Relaxed surfaces of ZnVN2 (I-42d)

Miller indices refer to the conventional cell with roughly a = 4.5 Å, c = 8.9 Å. A slab's termination, or an adsorbate's site, needn't be the most stable one. Unless it was free, the lattice is the bulk crystal's, which may come from another functional.

A (112) slab (16 N, 8 V and 8 Zn atoms, net moment 4 μB), relaxed in r2SCAN with the first 16 atoms held:
32
Lattice="5.4919 0 0 0 6.3953 0 0 0 23.0897" pbc="T T F"
N 0.918 1.698 9.88
N 3.664 6.296 9.88
N 3.549 3.297 10.041
N 0.803 4.697 10.041
Zn 1.768 0 10.61
Zn 4.514 1.599 10.61
V 1.768 3.198 10.61
V 4.514 4.797 10.61
N 1.802 3.099 12.479
N 4.548 4.896 12.479
N 1.687 0.099 12.641
N 4.433 1.5 12.641
V 5.398 0 13.21
V 2.652 1.599 13.21
Zn 5.398 3.198 13.21
Zn 2.652 4.797 13.21
N 5.416 0.11 7.52
N 2.67 1.489 7.52
N 0.172 3.051 7.46
N 2.918 4.943 7.46
Zn 3.713 3.172 7.712
Zn 0.967 4.822 7.712
V 3.647 0.003 7.942
V 0.901 1.596 7.942
N 5.366 0.036 15.186
N 2.62 1.563 15.186
N 5.235 3.274 15.343
N 2.489 4.72 15.343
V 3.418 3.153 15.539
V 0.672 4.841 15.539
Zn 0.76 1.675 15.68
Zn 3.506 6.319 15.68

A (213) slab (28 N, 14 V and 14 Zn atoms, net moment 8 μB), relaxed in r2SCAN with the first 21 atoms held:
56
Lattice="5.4919 0 0 1.8619 9.939 0 0 0 25.9569" pbc="T T F"
N 4.527 4.683 10.992
V 5.492 3.086 11.149
N 1.896 6.268 11.255
V 2.746 4.63 11.567
N 4.642 8.003 11.725
Zn 5.492 6.173 11.986
N 1.781 9.504 12.298
Zn 2.746 7.716 12.404
N 2.665 0.916 12.665
V 5.492 9.259 12.822
N 5.526 2.502 12.927
V 0.884 0.863 13.24
N 2.78 4.236 13.397
Zn 3.63 2.406 13.658
N 5.411 5.737 13.971
Zn 0.884 3.95 14.077
N 2.665 7.089 14.338
V 3.63 5.493 14.495
N 5.526 8.674 14.6
V 6.376 7.036 14.913
N 0.918 0.47 15.07
N 3.597 0.908 7.396
Zn 6.954 9.464 7.56
N 0.943 2.279 7.836
V 1.896 0.801 7.939
N 3.924 3.765 8.113
V 4.62 2.229 8.21
Zn 2.001 3.826 8.493
N 1.179 5.59 8.57
Zn 4.741 5.349 8.925
N 3.704 7.062 9.088
N 6.378 8.416 9.294
V 1.901 6.839 9.446
N 1.887 0.054 9.627
V 4.63 8.354 9.885
N 4.646 1.823 10.091
Zn 7.334 9.933 10.326
Zn 2.749 1.562 10.73
N 1.759 3.326 10.682
Zn 3.599 8.59 15.378
N 3.586 1.925 15.634
Zn 4.505 0.088 15.809
N 0.849 3.225 16.024
V 1.858 1.615 16.169
N 3.662 4.913 16.333
V 4.534 3.263 16.614
Zn 1.774 4.748 16.778
N 6.377 6.476 16.83
Zn 4.488 6.404 17.249
N 3.495 8.045 17.48
V 1.676 7.947 17.56
N 6.243 9.505 17.932
N 1.69 1.174 17.951
V 4.411 9.577 17.996
N 4.507 2.895 18.214
Zn 5.316 1.207 18.449

A (101) slab (12 N, 6 V and 6 Zn atoms, net moment 3.9 μB), relaxed in r2SCAN with the first 10 atoms held:
24
Lattice="4.5222 0 0 -2.2611 5.0048 0 0 0 26.1588" pbc="T T F"
Zn 2.261 2.962 10.81
N 0.99 1.455 11.314
Zn 0 4.953 11.819
N -1.131 3.383 12.448
V 0 1.94 12.827
N 3.532 0.434 13.332
V 2.261 3.932 13.836
N 1.131 2.489 14.215
Zn 2.261 0.919 14.844
N -1.271 4.417 15.349
N 0.927 3.654 7.501
Zn 2.039 2.196 7.996
N 1.159 0.537 8.535
V -0.01 4.042 8.784
N -0.975 2.463 9.283
V -0.003 0.979 9.796
N 1.167 4.554 10.217
Zn -0.003 2.903 15.829
N 3.428 1.32 16.465
V -2.202 4.882 16.926
N 1.271 3.356 17.37
V 2.237 1.855 17.747
N 1.265 0.413 18.186
Zn -0.4 3.483 18.584

A (111) slab (28 N, 14 V and 14 Zn atoms, net moment 10 μB), relaxed in r2SCAN with the first 21 atoms held:
56
Lattice="6.3953 0 0 -3.1977 9.4851 0 0 0 24.8137" pbc="T T F"
N -0.099 0.478 10.477
Zn 1.599 1.563 10.76
V 4.797 1.563 10.76
N -1.698 7.39 11.043
N 1.698 7.323 11.23
Zn 0 8.407 11.513
V 3.198 8.407 11.513
N 0.099 4.749 11.796
N 3.099 4.682 11.982
Zn -1.599 5.766 12.265
V 1.599 5.766 12.265
N 4.697 2.108 12.548
N 1.698 2.041 12.735
Zn 0 3.126 13.018
V 3.198 3.126 13.018
N 3.297 8.952 13.301
N -0.099 8.886 13.488
V 1.599 0.485 13.771
Zn 4.797 0.485 13.771
N 1.5 6.312 14.054
N -1.5 6.245 14.24
N 0.211 1.725 7.416
N 3.151 1.565 7.537
V 1.638 2.55 7.818
Zn 4.869 2.334 7.88
N 1.441 8.619 8.221
N -1.481 8.394 8.315
Zn -3.162 9.42 8.306
V -0.003 9.465 8.476
N 3.345 5.978 8.941
N -0.098 5.743 9.07
Zn 1.593 6.861 9.107
V -1.6 6.828 9.221
N 1.523 3.253 9.562
N 4.926 3.155 9.75
V 0.014 4.238 9.993
Zn 3.232 4.289 9.961
N 3.303 0.571 10.317
Zn 3.17 7.334 14.545
V 0.088 7.399 14.548
N 3.315 3.711 14.821
N -0.097 3.669 14.995
Zn 1.625 4.687 15.309
V 4.793 4.743 15.299
N 1.615 1.04 15.691
V 0.048 1.971 15.697
Zn 3.268 2.037 15.814
N 4.89 0.988 15.906
N -0.016 7.847 16.485
V 1.584 8.725 16.487
Zn -1.67 8.818 16.606
N 3.122 7.75 16.683
N -1.643 5.186 17.056
N 1.764 5.181 17.241
Zn 0.072 6.06 17.314
V 3.209 6.067 17.505
